Relaxed structures: Fm-3m NaBr(100) on R-3m Tl2O(0001)

3 cells of NaBr(100) on 5 of Tl2O(0001), with [001] along [10-10]; the film is strained by +3.3% and −0.6% in the plane and −0.3% along its normal. The learned potential PET-MAD placed the film on the substrate, for up to three pairs of terminations. DFT then relaxed up to 6 Å on each side of the interface, with the rest of the substrate held and the rest of the film rigid, and the same atoms of each slab alone.

The interface (21 Br, 21 Na, 20 O and 40 Tl atoms), relaxed in r2SCAN+rVV10:
102
Lattice="0 6.0838 0 -8.7812 -3.0419 0 0 0 57.6" pbc="T T F"
Tl -7.025 -2.031 7.143
Tl -5.269 1.011 7.143
Tl -1.757 1.011 7.143
Tl -3.513 4.053 7.143
Tl 0 4.053 7.143
O -7.031 -0.004 8.65
O -3.518 -0.004 8.65
O -5.275 3.038 8.65
O -1.762 3.038 8.65
O -0.006 6.079 8.65
Tl -5.269 -1.015 10.165
Tl -7.025 2.027 10.165
Tl -3.513 2.027 10.165
Tl 0 2.027 10.165
Tl -1.756 5.069 10.165
Tl -7.025 0 13.507
Tl -3.513 0 13.507
Tl 0 0 13.507
Tl -5.269 3.042 13.507
Tl -1.756 3.042 13.507
O -5.269 -1.014 15.022
O -7.025 2.028 15.022
O -3.513 2.028 15.022
O 0 2.028 15.022
O -1.756 5.07 15.022
Tl -7.025 -2.028 16.531
Tl -5.269 1.014 16.531
Tl -1.756 1.014 16.531
Tl -3.513 4.056 16.531
Tl 0 4.056 16.531
Tl -7.025 0 19.879
Tl -3.513 0 19.879
Tl 0 0 19.879
Tl -5.269 3.042 19.879
Tl -1.756 3.042 19.879
O -5.269 -1.014 21.389
O -7.025 2.028 21.389
O -3.513 2.028 21.389
O 0 2.028 21.389
O -1.756 5.07 21.389
Tl -7.025 -2.028 22.904
Tl -5.269 1.014 22.904
Tl -1.756 1.014 22.904
Tl -3.513 4.056 22.904
Tl 0 4.056 22.904
Tl -8.771 -1.014 26.241
Tl -7.007 2.025 26.238
Tl -5.249 -1.006 26.261
Tl -3.497 2.045 26.283
Tl -1.743 5.081 26.269
O -7.023 -2.046 27.731
O -8.758 1 27.744
O -5.274 1.026 27.776
O -1.732 1.037 27.787
O -3.503 4.103 27.806
Tl -7.018 -0.009 29.257
Tl -3.501 0.032 29.292
Tl -8.755 3.04 29.262
Tl -5.269 3.057 29.283
Tl -1.733 3.063 29.288
Na -6.577 -1.53 32.824
Br -6.578 1.513 32.764
Na -3.649 1.483 32.813
Br -0.723 1.499 32.768
Br -3.652 4.509 32.764
Na -0.726 4.541 32.821
Br -6.578 -1.544 35.729
Na -6.578 1.497 35.704
Br -3.651 1.484 35.726
Na -0.725 1.493 35.706
Na -3.652 4.527 35.706
Br -0.724 4.535 35.728
Na -6.578 -1.55 38.655
Br -6.578 1.492 38.655
Na -3.651 1.492 38.655
Br -0.724 1.492 38.655
Br -3.651 4.534 38.655
Na -0.724 4.534 38.655
Br -6.578 -1.55 41.592
Na -6.578 1.492 41.592
Br -3.651 1.492 41.592
Na -0.724 1.492 41.592
Na -3.651 4.534 41.592
Br -0.724 4.534 41.592
Na -6.578 -1.55 44.529
Br -6.578 1.492 44.529
Na -3.651 1.492 44.529
Br -0.724 1.492 44.529
Br -3.651 4.534 44.529
Na -0.724 4.534 44.529
Br -6.574 -1.552 47.451
Na -6.566 1.498 47.487
Br -3.647 1.49 47.451
Na -0.712 1.498 47.487
Na -3.639 4.54 47.487
Br -0.72 4.532 47.451
Na -6.573 -1.55 50.338
Na -3.646 1.492 50.338
Na -0.719 4.534 50.338
Br -6.574 1.489 50.464
Br -0.719 1.489 50.464
Br -3.647 4.53 50.464

The strained slab of Fm-3m NaBr(100) alone (21 Br and 21 Na atoms), relaxed in r2SCAN+rVV10:
42
Lattice="0 6.0838 0 -8.7812 -3.0419 0 0 0 32" pbc="T T F"
Br -6.573 1.495 7.135
Br -0.718 1.496 7.139
Br -3.649 4.535 7.131
Na -6.571 -1.543 7.258
Na -3.645 1.498 7.259
Na -0.725 4.537 7.259
Br -6.578 -1.549 10.14
Na -6.584 1.493 10.098
Br -3.649 1.491 10.138
Na -0.724 1.488 10.096
Na -3.652 4.54 10.101
Br -0.724 4.533 10.137
Na -6.577 -1.55 13.06
Br -6.577 1.492 13.06
Na -3.65 1.492 13.06
Br -0.723 1.492 13.06
Br -3.65 4.534 13.06
Na -0.723 4.534 13.06
Br -6.577 -1.55 15.997
Na -6.577 1.492 15.997
Br -3.65 1.492 15.997
Na -0.723 1.492 15.997
Na -3.65 4.534 15.997
Br -0.723 4.534 15.997
Na -6.577 -1.55 18.934
Br -6.577 1.492 18.934
Na -3.65 1.492 18.934
Br -0.723 1.492 18.934
Br -3.65 4.534 18.934
Na -0.723 4.534 18.934
Br -6.574 -1.552 21.857
Na -6.566 1.498 21.892
Br -3.647 1.49 21.857
Na -0.711 1.498 21.892
Na -3.639 4.54 21.892
Br -0.72 4.532 21.857
Na -6.572 -1.55 24.743
Na -3.645 1.492 24.743
Na -0.718 4.534 24.743
Br -6.573 1.488 24.869
Br -0.719 1.488 24.869
Br -3.646 4.53 24.869

The interface (21 Br, 21 Na, 20 O and 40 Tl atoms), relaxed in r2SCAN+rVV10:
102
Lattice="0 6.0838 0 -8.7812 -3.0419 0 0 0 57.6" pbc="T T F"
Tl -7.024 -2.026 7.065
Tl -8.78 1.016 7.065
Tl -5.268 1.016 7.065
Tl -1.755 1.016 7.065
Tl -3.511 4.058 7.065
O -7.029 0.001 8.571
O -3.517 0.001 8.571
O -0.005 0.001 8.571
O -5.273 3.043 8.571
O -1.761 3.043 8.571
Tl -8.78 -1.01 10.089
Tl -5.268 -1.01 10.089
Tl -7.024 2.032 10.089
Tl -3.511 2.033 10.089
Tl -1.755 5.074 10.089
Tl -7.025 -2.028 13.521
Tl -5.269 1.014 13.521
Tl -1.756 1.014 13.521
Tl -3.513 4.056 13.521
Tl 0 4.056 13.521
O -7.025 0 15.03
O -3.513 0 15.03
O 0 0 15.03
O -5.269 3.042 15.03
O -1.756 3.042 15.03
Tl -5.269 -1.014 16.545
Tl -7.025 2.028 16.545
Tl -3.513 2.028 16.545
Tl 0 2.028 16.545
Tl -1.756 5.07 16.545
Tl -7.025 0 19.882
Tl -3.513 0 19.882
Tl 0 0 19.882
Tl -5.269 3.042 19.882
Tl -1.756 3.042 19.882
O -5.269 -1.014 21.397
O -7.025 2.028 21.397
O -3.513 2.028 21.397
O 0 2.028 21.397
O -1.756 5.07 21.397
Tl -7.025 -2.028 22.906
Tl -5.269 1.014 22.906
Tl -1.756 1.014 22.906
Tl -3.513 4.056 22.906
Tl 0 4.056 22.906
Tl -7.038 0.011 26.348
Tl -3.523 -0.006 26.311
Tl -5.285 3.041 26.319
Tl -1.764 3.046 26.331
Tl -0.011 0.014 26.357
O -5.263 -1.027 27.822
O -3.528 2.005 27.802
O -1.784 5.074 27.841
O -7.02 2.055 27.865
O -0.016 2.07 27.874
Tl -5.265 1.013 29.341
Tl -3.528 4.045 29.327
Tl -7.028 -2.006 29.364
Tl -1.782 1.023 29.353
Tl -0.015 4.085 29.365
Br -3.259 -0.487 32.837
Br -6.187 2.53 32.843
Br -0.332 2.506 32.842
Na -6.187 -0.505 32.897
Na -3.26 2.547 32.893
Na -0.331 5.557 32.897
Br -6.189 -0.509 35.804
Na -3.262 -0.502 35.781
Na -6.189 2.532 35.783
Br -3.262 2.541 35.803
Na -0.335 2.53 35.782
Br -0.335 5.569 35.804
Na -6.19 -0.507 38.732
Br -3.263 -0.507 38.732
Br -6.19 2.535 38.732
Na -3.263 2.535 38.732
Br -0.336 2.535 38.732
Na -0.336 5.577 38.732
Br -6.19 -0.507 41.669
Na -3.263 -0.507 41.669
Na -6.19 2.535 41.669
Br -3.263 2.535 41.669
Na -0.336 2.535 41.669
Br -0.336 5.577 41.669
Na -6.19 -0.507 44.606
Br -3.263 -0.507 44.606
Br -6.19 2.535 44.606
Na -3.263 2.535 44.606
Br -0.336 2.535 44.606
Na -0.336 5.577 44.606
Br -6.187 -0.509 47.529
Br -3.26 2.533 47.529
Br -0.333 5.575 47.529
Na -3.252 -0.501 47.564
Na -6.178 2.541 47.564
Na -0.324 2.541 47.564
Na -6.185 -0.507 50.415
Na -3.258 2.535 50.415
Na -0.331 5.577 50.415
Br -3.259 -0.511 50.541
Br -6.186 2.531 50.541
Br -0.332 2.531 50.541
